Relaxed crystal structures

Na2SnO2 (P212121), relaxed in r2SCAN:
{"group": "P2_12_12_1", "cell": {"a": 5.132, "b": 6.601, "c": 9.644}, "sites": [["Na", "4a", -0.0074, 0.1237, 0.4218], ["Na", "4a", 0.0099, 0.6307, 0.7587], ["Sn", "4a", -0.0175, 0.6003, 0.4281], ["O", "4a", 0.0005, 0.3923, 0.5803], ["O", "4a", 0.0826, 0.8411, 0.5547]]}

Na2CuO2 (Immm), relaxed in r2SCAN:
{"group": "Immm", "cell": {"a": 4.442, "b": 4.21, "c": 10.075}, "sites": [["Cu", "2c", 0, 0, 0.5], ["O", "4i", 0, 0, 0.3295], ["Na", "4j", 0.5, 0, 0.2629]]}

K2MnO2 (Ibam), relaxed in r2SCAN:
{"group": "Ibam", "cell": {"a": 6.189, "b": 10.351, "c": 5.333}, "sites": [["K", "8j", 0.1274, 0.3466, 0], ["Mn", "4a", 0, 0, 0.25], ["O", "8j", 0.1927, 0.0962, 0]]}

K2CoO2 (Ibam), relaxed in r2SCAN:
{"group": "Ibam", "cell": {"a": 6.029, "b": 10.224, "c": 5.382}, "sites": [["K", "8j", 0.131, 0.3462, 0], ["Co", "4a", 0, 0, 0.25], ["O", "8j", 0.1865, 0.0919, 0]]}

K2MnO2 (Ibam), relaxed in HSE06:
{"group": "Ibam", "cell": {"a": 6.176, "b": 10.373, "c": 5.467}, "sites": [["K", "8j", 0.1257, 0.3462, 0], ["Mn", "4a", 0, 0, 0.25], ["O", "8j", 0.1908, 0.0961, 0]]}

Na2MnO2 (P-1), relaxed in r2SCAN:
{"group": "P-1", "cell": {"a": 5.568, "b": 5.661, "c": 5.679, "alpha": 114.4, "beta": 99.64, "gamma": 113.82}, "sites": [["Na", "2i", 0.1084, 0.2998, 0.0392], ["Na", "2i", 0.2986, 0.694, 0.7399], ["Mn", "2i", 0.3005, 0.0902, 0.5421], ["O", "2i", 0.0336, 0.179, 0.3785], ["O", "2i", 0.3519, 0.8165, 0.1947]]}

Na2MnO2 (Immm), relaxed in r2SCAN:
{"group": "Immm", "cell": {"a": 4.71, "b": 2.858, "c": 9.582}, "sites": [["Mn", "2b", 0, 0.5, 0.5], ["O", "4i", 0, 0, 0.3666], ["Na", "4j", 0.5, 0, 0.3242]]}

Na2TcO2 (C2/m), relaxed in r2SCAN:
{"group": "C2/m", "cell": {"a": 10.38, "b": 4.752, "c": 5.707, "beta": 106.17}, "sites": [["Na", "4i", 0.1695, 0, 0.0788], ["Na", "4i", 0.1758, 0, 0.594], ["Tc", "4i", 0.4998, 0, 0.7211], ["O", "4i", 0.3437, 0, 0.4191], ["O", "4i", 0.3674, 0, 0.9342]]}

K2MnO2 (Immm), relaxed in r2SCAN:
{"group": "Immm", "cell": {"a": 9.254, "b": 6, "c": 2.921}, "sites": [["Mn", "2a", 0, 0, 0], ["O", "4h", 0, 0.2113, 0.5], ["K", "4f", 0.1629, 0.5, 0]]}

Li2CrO2 (Immm), relaxed in r2SCAN:
{"group": "Immm", "cell": {"a": 3.623, "b": 2.879, "c": 9.562}, "sites": [["Cr", "2b", 0, 0.5, 0.5], ["O", "4i", 0, 0, 0.3552], ["Li", "4j", 0.5, 0, 0.2856]]}

K2CoO2 (P212121), relaxed in r2SCAN:
{"group": "P2_12_12_1", "cell": {"a": 5.241, "b": 7.053, "c": 9.687}, "sites": [["K", "4a", 0.0079, 0.1354, 0.3596], ["K", "4a", 0.0079, 0.5445, 0.8254], ["Co", "4a", 0.0086, 0.6252, 0.5041], ["O", "4a", 0.0032, 0.3894, 0.5655], ["O", "4a", 0.3017, 0.736, 0.604]]}

K2MnO2 (C2221), relaxed in r2SCAN:
{"group": "C222_1", "cell": {"a": 7.552, "b": 10.112, "c": 4.598}, "sites": [["K", "8c", 0.1487, 0.1491, 0.494], ["Mn", "4a", 0.4196, 0, 0], ["O", "4a", 0.1718, 0, 0], ["O", "4b", 0, 0.6404, 0.25]]}

K2MnO2 (Immm), relaxed in HSE06:
{"group": "Immm", "cell": {"a": 2.925, "b": 6.025, "c": 9.304}, "sites": [["K", "4i", 0, 0, 0.3382], ["Mn", "2b", 0, 0.5, 0.5], ["O", "4g", 0, 0.2105, 0]]}
